Relaxed structures: P63/m Si3N4(10-10) on R-3m RbLaO2(10-14)

4 cells of Si3N4(10-10) on 3 of RbLaO2(10-14), with [1-210] along [20-2-1]; the film is strained by +2.5% and −3.8% in the plane and +0.0% along its normal. The learned potential PET-MAD placed the film on the substrate, for up to three pairs of terminations. DFT then relaxed up to 6 Å on each side of the interface, with the rest of the substrate held and the rest of the film rigid, and the same atoms of each slab alone.

The interface (21 La, 96 N, 42 O, 21 Rb and 72 Si atoms), relaxed in r2SCAN+rVV10:
252
Lattice="0 7.7844 0 -11.1671 0 0 0 0 50.4" pbc="T T F"
Rb -11.164 4.903 6.935
Rb -7.441 4.903 6.935
Rb -3.719 4.903 6.935
O -9.307 7.276 7.137
O -5.585 7.276 7.137
O -1.862 7.276 7.137
La -7.446 0.943 7.253
La -3.724 0.943 7.253
La -0.002 0.943 7.253
O -9.306 2.611 7.435
O -5.584 2.611 7.435
O -1.861 2.611 7.435
O -11.164 1.218 9.577
O -7.442 1.218 9.577
O -3.72 1.218 9.577
La -9.309 2.841 9.804
La -5.586 2.841 9.804
La -1.864 2.841 9.804
Rb -9.303 6.656 9.871
Rb -5.58 6.656 9.871
Rb -1.858 6.656 9.871
O -7.444 4.396 10.082
O -3.722 4.396 10.082
O 0 4.396 10.082
O -9.306 2.97 12.295
O -5.583 2.97 12.295
O -1.861 2.97 12.295
Rb -7.445 0.664 12.533
Rb -3.722 0.664 12.533
Rb 0 0.664 12.533
La -7.445 4.557 12.533
La -3.722 4.557 12.533
La 0 4.557 12.533
O -9.306 6.144 12.771
O -5.583 6.144 12.771
O -1.861 6.144 12.771
O -7.445 4.75 14.982
O -3.722 4.75 14.982
O 0 4.75 14.982
Rb -9.306 2.445 15.22
Rb -5.583 2.445 15.22
Rb -1.861 2.445 15.22
La -9.306 6.337 15.22
La -5.583 6.337 15.22
La -1.861 6.337 15.22
O -7.445 0.139 15.458
O -3.722 0.139 15.458
O 0 0.139 15.458
O -9.306 6.53 17.67
O -5.583 6.53 17.67
O -1.861 6.53 17.67
La -7.445 0.332 17.908
La -3.722 0.332 17.908
La 0 0.332 17.908
Rb -7.445 4.224 17.908
Rb -3.722 4.224 17.908
Rb 0 4.224 17.908
O -9.306 1.919 18.146
O -5.583 1.919 18.146
O -1.861 1.919 18.146
O -3.721 0.513 20.372
O -11.147 0.553 20.351
O -7.463 0.553 20.352
La -9.305 2.174 20.54
La -5.544 2.177 20.566
La -1.899 2.178 20.566
Rb -5.621 5.958 20.681
Rb -1.819 5.96 20.676
O -3.721 3.735 20.805
Rb -9.303 5.954 20.757
O -7.42 3.699 21.073
O -0.022 3.699 21.074
O -9.305 2.271 22.908
O -5.484 2.167 22.953
O -1.958 2.166 22.953
Rb -3.719 7.529 23.128
Rb -11.069 0.064 23.156
Rb -7.538 0.066 23.157
La -7.439 3.454 23.548
La -0.005 3.452 23.55
O -9.303 5.542 23.741
La -3.721 3.221 23.897
O -6.028 5.583 23.929
O -1.414 5.582 23.932
Si -9.303 5.761 25.366
Si -6.403 5.846 25.499
Si -1.035 5.846 25.501
N -10.718 2.175 25.815
N -7.886 2.175 25.814
N -5.091 2.309 25.838
N -2.346 2.311 25.838
N -10.759 4.972 25.925
N -7.845 4.972 25.924
N -9.302 7.449 25.862
N -6.491 7.532 25.903
N -0.945 7.532 25.903
N -3.718 7.602 26.018
Si -10.675 0.612 26.424
Si -7.928 0.612 26.424
Si -5.169 0.746 26.448
Si -2.267 0.747 26.448
N -5.098 5.11 26.361
N -2.338 5.112 26.366
Si -3.718 5.989 26.438
Si -10.701 3.455 26.899
Si -7.903 3.455 26.899
Si -5.124 3.461 27.047
Si -2.312 3.461 27.048
N -9.302 3.554 27.885
N -6.547 3.475 27.959
N -3.719 3.476 28.012
N -0.89 3.474 27.959
N -10.69 0.607 28.195
N -7.913 0.607 28.195
N -5.124 0.656 28.207
N -2.312 0.657 28.207
Si -9.301 0.647 29.195
Si -6.526 0.655 29.2
Si -3.718 0.673 29.198
Si -0.909 0.655 29.2
Si -9.302 3.663 29.604
Si -6.527 3.651 29.658
Si -3.718 3.651 29.705
Si -0.909 3.651 29.659
N -10.689 4.534 30.111
N -7.915 4.534 30.111
N -5.124 4.528 30.126
N -2.313 4.528 30.125
N -9.302 7.006 30.208
N -6.507 7.001 30.195
N -3.718 6.991 30.164
N -0.929 7.001 30.195
N -9.301 2.042 30.258
N -6.512 2.032 30.279
N -3.718 2.028 30.291
N -0.923 2.031 30.279
Si -10.697 6.153 30.725
Si -7.906 6.153 30.725
Si -5.114 6.153 30.725
Si -2.322 6.153 30.725
Si -9.301 1.843 31.997
Si -6.51 1.843 31.997
Si -3.718 1.843 31.997
Si -0.926 1.843 31.997
N -10.697 5.942 32.444
N -7.906 5.942 32.444
N -5.114 5.942 32.444
N -2.322 5.942 32.444
N -10.697 0.986 32.502
N -7.906 0.986 32.502
N -5.114 0.986 32.502
N -2.322 0.986 32.502
N -9.302 3.453 32.659
N -6.51 3.453 32.659
N -3.718 3.453 32.659
N -0.927 3.453 32.659
Si -10.698 4.337 33.113
Si -7.906 4.337 33.113
Si -5.114 4.337 33.113
Si -2.322 4.337 33.113
Si -10.697 7.333 33.485
Si -7.905 7.333 33.485
Si -5.113 7.333 33.485
Si -2.321 7.333 33.485
N -9.301 7.347 34.467
N -6.509 7.347 34.467
N -3.718 7.347 34.467
N -0.926 7.347 34.467
N -10.698 4.54 34.832
N -7.906 4.54 34.832
N -5.115 4.54 34.832
N -2.323 4.54 34.832
Si -9.302 4.554 35.814
Si -6.51 4.554 35.814
Si -3.719 4.554 35.814
Si -0.927 4.554 35.814
Si -9.302 7.551 36.186
Si -6.51 7.551 36.186
Si -3.718 7.551 36.186
Si -0.926 7.551 36.186
N -10.697 0.651 36.64
N -7.906 0.651 36.64
N -5.114 0.651 36.64
N -2.322 0.651 36.64
N -9.302 3.117 36.798
N -6.51 3.117 36.798
N -3.718 3.117 36.798
N -0.926 3.117 36.798
N -9.302 5.946 36.856
N -6.51 5.946 36.856
N -3.719 5.946 36.856
N -0.927 5.946 36.856
Si -10.697 2.261 37.303
Si -7.906 2.261 37.303
Si -5.114 2.261 37.303
Si -2.322 2.261 37.303
Si -9.301 5.735 38.575
Si -6.51 5.735 38.575
Si -3.718 5.735 38.575
Si -0.926 5.735 38.575
N -10.698 2.051 39.029
N -7.906 2.051 39.029
N -5.114 2.051 39.029
N -2.322 2.051 39.029
N -10.698 4.887 39.086
N -7.906 4.887 39.086
N -5.114 4.887 39.086
N -2.322 4.887 39.086
N -9.303 7.345 39.228
N -6.511 7.345 39.228
N -3.72 7.345 39.228
N -0.928 7.345 39.228
Si -10.698 0.441 39.676
Si -7.907 0.441 39.676
Si -5.115 0.441 39.676
Si -2.323 0.441 39.676
Si -10.697 3.45 40.061
Si -7.906 3.45 40.061
Si -5.114 3.45 40.061
Si -2.322 3.45 40.061
N -9.302 3.49 41.048
N -6.51 3.49 41.048
N -3.718 3.49 41.048
N -0.926 3.49 41.048
N -10.698 0.576 41.407
N -7.906 0.576 41.407
N -5.114 0.576 41.407
N -2.322 0.576 41.407
Si -9.302 0.791 42.391
Si -6.51 0.791 42.391
Si -3.718 0.791 42.391
Si -0.926 0.791 42.391
Si -9.302 3.491 42.8
Si -6.511 3.491 42.8
Si -3.719 3.491 42.8
Si -0.927 3.491 42.8
N -10.698 4.469 43.245
N -7.907 4.469 43.245
N -5.115 4.469 43.245
N -2.323 4.469 43.245
Si -10.7 6.095 43.316
Si -7.908 6.095 43.316
Si -5.117 6.095 43.316
Si -2.325 6.095 43.316
N -9.304 6.964 43.309
N -6.512 6.964 43.309
N -3.72 6.964 43.309
N -0.929 6.964 43.309
N -9.301 2.009 43.479
N -6.509 2.009 43.479
N -3.718 2.009 43.479
N -0.926 2.009 43.479

The strained slab of P63/m Si3N4(10-10) alone (96 N and 72 Si atoms), relaxed in r2SCAN+rVV10:
168
Lattice="0 7.7844 0 -11.1671 0 0 0 0 30.72" pbc="T T F"
N -10.696 2.081 6.53
N -7.904 2.081 6.53
N -5.112 2.081 6.53
N -2.32 2.081 6.53
N -10.696 4.9 6.666
N -7.904 4.9 6.666
N -5.112 4.9 6.666
N -2.321 4.9 6.666
Si -9.3 5.772 6.731
Si -6.508 5.772 6.731
Si -3.716 5.772 6.731
Si -0.925 5.772 6.731
N -9.3 7.4 6.782
N -6.508 7.4 6.782
N -3.716 7.4 6.782
N -0.925 7.4 6.782
Si -10.696 0.613 7.202
Si -7.904 0.613 7.201
Si -5.112 0.613 7.202
Si -2.321 0.613 7.202
Si -10.696 3.291 7.601
Si -7.904 3.291 7.601
Si -5.112 3.291 7.601
Si -2.32 3.291 7.601
N -9.3 3.547 8.593
N -6.508 3.547 8.592
N -3.716 3.547 8.592
N -0.924 3.547 8.592
N -10.696 0.601 8.963
N -7.904 0.601 8.963
N -5.112 0.601 8.963
N -2.32 0.601 8.963
Si -9.3 0.651 9.944
Si -6.508 0.65 9.944
Si -3.716 0.65 9.944
Si -0.924 0.65 9.944
Si -9.3 3.664 10.321
Si -6.508 3.664 10.321
Si -3.716 3.664 10.321
Si -0.925 3.664 10.321
N -10.696 4.543 10.785
N -7.904 4.543 10.785
N -5.112 4.543 10.785
N -2.321 4.543 10.785
N -9.3 7.001 10.929
N -6.508 7.001 10.929
N -3.716 7.001 10.929
N -0.925 7.001 10.929
N -9.3 2.052 10.98
N -6.508 2.052 10.98
N -3.716 2.052 10.98
N -0.924 2.052 10.98
Si -10.696 6.151 11.436
Si -7.904 6.151 11.436
Si -5.112 6.151 11.436
Si -2.321 6.151 11.436
Si -9.3 1.841 12.708
Si -6.508 1.841 12.708
Si -3.716 1.841 12.708
Si -0.924 1.841 12.708
N -10.696 0.984 13.212
N -7.904 0.984 13.212
N -5.112 0.984 13.212
N -2.321 0.984 13.212
N -10.696 5.94 13.155
N -7.904 5.94 13.155
N -5.112 5.94 13.155
N -2.321 5.94 13.155
N -9.3 3.451 13.37
N -6.508 3.451 13.37
N -3.717 3.451 13.37
N -0.925 3.451 13.37
Si -10.696 4.335 13.824
Si -7.904 4.335 13.824
Si -5.112 4.335 13.824
Si -2.321 4.335 13.824
Si -10.695 7.331 14.196
Si -7.903 7.331 14.196
Si -5.112 7.331 14.196
Si -2.32 7.331 14.196
N -9.299 7.345 15.178
N -6.508 7.345 15.178
N -3.716 7.345 15.178
N -0.924 7.345 15.178
N -10.697 4.538 15.543
N -7.905 4.538 15.543
N -5.113 4.538 15.543
N -2.321 4.538 15.543
Si -9.3 4.552 16.525
Si -6.509 4.552 16.525
Si -3.717 4.552 16.525
Si -0.925 4.552 16.525
Si -9.3 7.549 16.897
Si -6.508 7.549 16.897
Si -3.716 7.549 16.897
Si -0.925 7.549 16.897
N -10.696 0.649 17.351
N -7.904 0.649 17.351
N -5.112 0.649 17.351
N -2.321 0.649 17.351
N -9.3 3.115 17.509
N -6.508 3.115 17.509
N -3.716 3.115 17.509
N -0.925 3.115 17.509
N -9.3 5.944 17.567
N -6.509 5.944 17.567
N -3.717 5.944 17.567
N -0.925 5.944 17.567
Si -10.696 2.259 18.014
Si -7.904 2.259 18.014
Si -5.112 2.259 18.014
Si -2.321 2.259 18.014
Si -9.3 5.733 19.286
Si -6.508 5.733 19.286
Si -3.716 5.733 19.286
Si -0.924 5.733 19.286
N -10.696 2.05 19.74
N -7.904 2.05 19.74
N -5.112 2.05 19.74
N -2.321 2.05 19.74
N -10.696 4.885 19.797
N -7.904 4.885 19.797
N -5.113 4.885 19.797
N -2.321 4.885 19.797
N -9.302 7.343 19.938
N -6.51 7.343 19.938
N -3.718 7.343 19.938
N -0.926 7.343 19.938
Si -10.697 0.439 20.387
Si -7.905 0.439 20.387
Si -5.113 0.439 20.387
Si -2.322 0.439 20.387
Si -10.696 3.448 20.772
Si -7.904 3.448 20.772
Si -5.112 3.448 20.772
Si -2.321 3.448 20.772
N -9.3 3.488 21.758
N -6.508 3.488 21.758
N -3.717 3.488 21.758
N -0.925 3.488 21.758
N -10.696 0.574 22.117
N -7.904 0.574 22.117
N -5.113 0.574 22.117
N -2.321 0.574 22.117
Si -9.3 0.789 23.102
Si -6.508 0.789 23.102
Si -3.717 0.789 23.102
Si -0.925 0.789 23.102
Si -9.301 3.49 23.51
Si -6.509 3.49 23.51
Si -3.717 3.49 23.51
Si -0.925 3.49 23.51
N -10.697 4.468 23.956
N -7.905 4.468 23.956
N -5.113 4.468 23.956
N -2.322 4.468 23.956
Si -10.698 6.093 24.027
Si -7.907 6.093 24.027
Si -5.115 6.093 24.027
Si -2.323 6.093 24.027
N -9.302 6.963 24.02
N -6.511 6.963 24.02
N -3.719 6.963 24.02
N -0.927 6.963 24.02
N -9.3 2.007 24.189
N -6.508 2.007 24.189
N -3.716 2.007 24.189
N -0.924 2.007 24.189
